Relaxed surfaces of LiInHf2S6 (I41/amd)

Miller indices refer to the conventional cell with roughly a = 7.4 Å, c = 31.9 Å. A slab's termination, or an adsorbate's site, needn't be the most stable one. Unless it was free, the lattice is the bulk crystal's, which may come from another functional.

A (001) slab (8 Hf, 4 In, 4 Li and 24 S atoms), relaxed in r2SCAN+rVV10:
40
Lattice="7.4105 0 0 0 7.4105 0 0 0 28.4351" pbc="T T F"
S 1.65 1.853 7.366
S 5.76 1.853 7.366
S 1.69 5.558 7.508
S 5.72 5.558 7.508
Hf 0 0.055 7.842
Hf 0 3.65 7.842
Li 3.705 1.853 8.658
In 1.929 5.558 10.138
In 5.481 5.558 10.138
S 3.705 3.711 10.334
S 0 3.777 10.261
S 0 7.339 10.261
S 3.705 7.405 10.334
Li 0 1.853 11.673
Hf 3.705 3.802 12.911
S 1.949 5.558 12.916
S 5.461 5.558 12.916
Hf 3.705 7.313 12.911
S 1.983 1.853 12.971
S 5.428 1.853 12.971
S 0 0.097 15.519
S 3.705 0.13 15.464
Hf 1.755 1.853 15.524
Hf 5.655 1.853 15.524
S 0 3.609 15.519
S 3.705 3.575 15.464
Li 3.705 5.558 16.762
S 1.847 1.853 18.101
S 5.563 1.853 18.101
S 1.781 5.558 18.174
S 5.629 5.558 18.174
In 0 0.077 18.298
In 0 3.629 18.298
Li 3.705 1.853 19.777
Hf 1.908 5.558 20.593
Hf 5.503 5.558 20.593
S 0 3.868 20.927
S 0 7.248 20.927
S 3.705 3.908 21.069
S 3.705 7.208 21.069

A (112) slab (24 Hf, 12 In, 12 Li and 72 S atoms), relaxed in r2SCAN+rVV10:
120
Lattice="10.48 0 0 0 16.7881 0 0 0 29.9346" pbc="T T F"
S 1.261 9.305 7.132
In 2.61 16.257 7.185
S 5.36 16.328 7.549
S 7.805 1.991 8.236
S 8.031 10.253 8.31
S 2.848 1.92 8.534
S 2.496 10.366 8.469
Hf 5.331 1.715 8.732
Hf 10.39 10.474 8.758
S 5.445 4.253 8.978
S 10.204 12.864 8.955
S 5.298 12.552 9.169
Li 8.867 0.217 9.337
S 10.371 4.173 9.303
Hf 7.769 12.454 9.44
Hf 7.801 4.065 9.493
S 2.506 6.896 9.76
In 5.161 15.19 9.835
S 7.747 14.977 9.941
S 2.599 15.345 9.911
S 8.049 6.674 9.951
In 0.093 6.607 10.243
Li 3.937 5.105 10.637
Li 7.749 9.17 10.594
Hf 2.656 0.874 10.738
Hf 2.563 9.104 10.718
Li 1.24 13.536 10.715
S 0.069 0.935 10.933
S 0.03 9.278 10.892
S 5.116 9.297 10.89
S 5.173 0.915 10.988
S 2.574 11.649 11.646
Hf 5.075 11.814 11.565
Hf 0.031 3.392 11.653
S 7.668 11.688 11.688
S 2.545 3.345 11.761
S 7.926 3.357 11.784
S 5.209 14.218 12.329
In 7.822 5.934 12.488
S 5.235 6.041 12.532
S 10.391 14.425 12.528
In 7.783 14.452 12.466
S 10.416 5.771 12.616
S 2.648 8.529 13.242
S 2.524 0.155 13.273
Hf 5.218 8.458 13.342
Hf 10.428 0.035 13.375
S 7.916 0.131 13.365
S 7.737 8.499 13.387
S 5.058 10.946 13.994
S 0.074 2.505 14.087
Hf 2.461 10.935 14.15
Li 3.911 15.145 14.12
Hf 2.66 2.519 14.184
S 5.158 2.553 14.186
S 10.462 10.887 14.194
Li 1.302 6.801 14.267
S 2.51 13.352 14.917
S 7.847 13.673 14.918
S 2.607 4.967 15.017
In 5.174 5.125 14.975
S 7.75 5.288 15.017
In 10.414 13.515 14.96
S 5.222 7.753 15.741
Li 6.542 11.839 15.668
S 10.398 16.087 15.749
Li 9.151 3.495 15.815
Hf 7.701 7.705 15.785
S 5.314 16.135 15.848
Hf 7.9 16.121 15.751
S 10.298 7.694 15.941
S 2.497 10.141 16.548
S 2.676 1.72 16.569
Hf 5.188 1.817 16.56
Hf 10.458 10.182 16.592
S 7.764 1.697 16.661
S 7.888 10.111 16.693
S 5.176 12.869 17.318
S 5.151 4.215 17.407
S 10.475 12.599 17.403
In 2.582 12.706 17.447
In 2.543 4.188 17.469
S 10.449 4.422 17.606
S 2.428 6.952 18.246
S 2.686 15.283 18.151
S 7.785 15.295 18.173
S 7.814 6.991 18.289
Hf 5.271 15.247 18.281
Hf 10.315 6.826 18.37
S 10.413 0.937 18.947
S 5.309 0.917 19.002
S 10.356 9.343 19.044
S 5.27 9.362 19.043
Hf 7.896 0.978 19.197
Li 6.48 5.104 19.22
Hf 7.803 9.536 19.216
Li 2.509 9.47 19.341
Li 9.177 13.535 19.298
In 5.333 12.033 19.692
S 7.839 3.295 20.024
S 2.507 3.663 19.994
S 2.809 11.966 19.983
In 10.401 3.45 20.1
S 7.746 11.744 20.175
Hf 2.561 14.575 20.442
Hf 2.529 6.186 20.494
Li 3.627 1.635 20.597
S 5.131 14.467 20.632
S 0.058 6.088 20.766
S 4.964 5.776 20.98
S 0.205 14.387 20.957
Hf 0.091 0.137 21.202
Hf 5.15 8.166 21.177
S 8.088 16.72 21.401
S 7.736 8.274 21.465
S 2.791 8.387 21.624
S 2.565 16.648 21.699
S 0.12 2.311 22.385
In 7.85 2.383 22.75
S 6.501 9.335 22.803

A (110) slab (16 Hf, 8 In, 8 Li and 48 S atoms), relaxed in r2SCAN+rVV10 with the first 40 atoms held:
80
Lattice="10.48 0 0 -5.24 15.9494 0 0 0 24.2562" pbc="T T F"
S 7.774 2.73 10.12
S 5.326 5.244 10.12
S 0.063 10.69 10.143
Hf 2.557 10.662 10.143
S -2.683 13.234 10.143
Hf 5.303 13.262 10.143
In 2.62 0 10.206
S 5.204 0.129 10.243
S 7.896 7.846 10.243
In 0 7.975 10.206
S 2.584 8.103 10.17
S 5.276 15.821 10.17
S 2.683 2.715 10.269
Hf 5.177 2.688 10.269
S -0.063 5.26 10.269
Hf 7.923 5.287 10.269
S 5.154 10.705 10.292
S 2.706 13.219 10.292
Li 9.17 1.331 11.516
Li 3.93 6.644 11.516
S 2.706 10.705 12.74
S 5.154 13.219 12.74
In 5.24 0 12.826
S 2.656 0.129 12.79
Hf 2.683 2.688 12.763
S 5.177 2.715 12.763
Hf -0.063 5.287 12.763
S 7.923 5.26 12.763
S -0.036 7.846 12.79
In -2.62 7.975 12.826
S 0.086 2.73 12.912
S 2.534 5.244 12.912
S 5.276 8.103 12.863
S -2.683 10.69 12.889
Hf 5.303 10.662 12.889
S 0.063 13.234 12.889
Hf 2.557 13.262 12.889
S 2.584 15.821 12.863
Li 1.31 9.305 14.136
Li -3.93 14.619 14.136
S 8.038 0.226 7.214
S 5.062 7.749 7.214
S -2.427 10.714 7.312
S -0.193 13.21 7.312
S -0.153 2.893 7.404
S 2.773 5.082 7.404
S 0.162 8.146 7.519
S -2.782 15.778 7.519
In 0.016 0.427 7.684
S 5.35 2.741 7.711
Hf 7.976 2.651 7.694
S 7.75 5.234 7.711
Hf 5.124 5.324 7.694
In 2.604 7.548 7.684
S 2.509 10.764 7.721
S 5.351 13.16 7.721
Hf 0.025 10.771 7.759
Hf -2.645 13.153 7.759
Li 6.474 9.29 8.52
Li 1.386 14.634 8.52
Hf -0.073 2.604 15.323
Hf 2.693 5.37 15.323
Hf -2.589 10.741 15.26
Hf -0.031 13.183 15.26
In 7.951 0.062 15.352
S 2.526 2.779 15.415
Li 5.458 2.754 15.354
S 0.094 5.196 15.415
Li 7.642 5.22 15.354
In 5.149 7.913 15.352
S 5.371 10.639 15.409
S 2.489 13.285 15.409
S 7.702 8.046 15.516
S 0.158 15.878 15.516
S 8.014 2.738 15.741
S 5.086 5.237 15.741
S -0.141 10.746 15.671
S -2.479 13.178 15.671
S 10.41 0.191 15.78
S 2.69 7.784 15.78

A (101) slab (16 Hf, 8 In, 8 Li and 48 S atoms), relaxed in r2SCAN+rVV10 with the first 33 atoms held:
80
Lattice="7.4105 0 0 -3.7052 16.3741 0 0 0 29.4365" pbc="T T F"
Hf -1.853 12.478 11.778
S 0.051 6.804 12.27
S 3.654 6.804 12.27
S -1.853 14.98 12.32
S 1.853 15.23 12.378
Li -1.853 8.226 12.6
Hf 5.558 1.34 12.994
S 1.853 3.886 13.403
S 5.558 3.878 13.367
S -0.089 12.053 13.49
S 3.794 12.053 13.49
In 1.853 6.51 14.104
In 0 14.697 14.104
In 3.705 14.697 14.104
S -0.089 0.968 14.718
S 3.794 0.968 14.718
S -1.853 9.142 14.84
S 1.853 9.135 14.805
Hf -1.853 11.68 15.214
Li 5.558 4.795 15.607
S -1.853 14.164 15.829
S 0.051 6.216 15.938
S 3.654 6.216 15.938
S 1.853 14.415 15.888
Hf 5.558 0.542 16.43
Hf 0.089 8.709 16.517
Hf 3.616 8.709 16.517
S -0.122 11.199 17.095
S 3.827 11.199 17.095
S 1.853 3.007 17.186
S 5.558 2.985 17.214
Li 1.853 12.563 17.412
In 1.853 5.672 17.713
S 6.651 1.417 7.496
S -1.822 11.081 7.553
S 1.87 11.092 7.665
S -1.783 15.61 8.015
S 5.077 0.193 8.194
Hf -1.814 13.373 8.497
S 3.674 7.973 8.631
S 0.094 7.963 8.662
Li 5.585 6.739 8.778
Hf 0.123 10.336 9.165
Hf 3.631 10.34 9.151
Hf 5.684 2.139 9.538
S 5.56 4.587 9.921
Li 1.888 14.635 9.886
S 1.851 4.657 9.982
S -0.02 12.969 10.049
S 3.769 12.982 10.018
Li 1.913 0.132 10.26
In 1.898 7.578 10.371
S -1.838 10.102 10.973
S 1.882 10.1 10.989
S -0.007 1.761 11.212
S 3.782 1.769 11.164
Hf 3.603 4.327 11.678
Hf 0.116 4.384 11.713
Li -1.966 15.117 17.954
S -1.824 8.388 18.206
S 3.708 0.138 18.27
S 1.857 8.486 18.327
S 7.236 0.111 18.378
Hf 0.075 2.676 18.942
Hf 3.6 2.756 18.945
Hf -1.859 10.885 19.039
S -2.151 13.282 19.42
S 0.054 5.112 19.514
S 2.028 13.416 19.549
S 3.617 5.145 19.551
Li 5.55 6.453 19.577
In 2.139 10.829 19.932
Hf 1.619 16.07 19.984
S 1.846 2.142 20.591
S 5.527 2.066 20.614
In -0.153 13.326 20.776
S 4.153 10.062 20.883
S -0.067 10.742 20.943
In 1.801 4.711 21.693
S 0.386 15.359 21.967
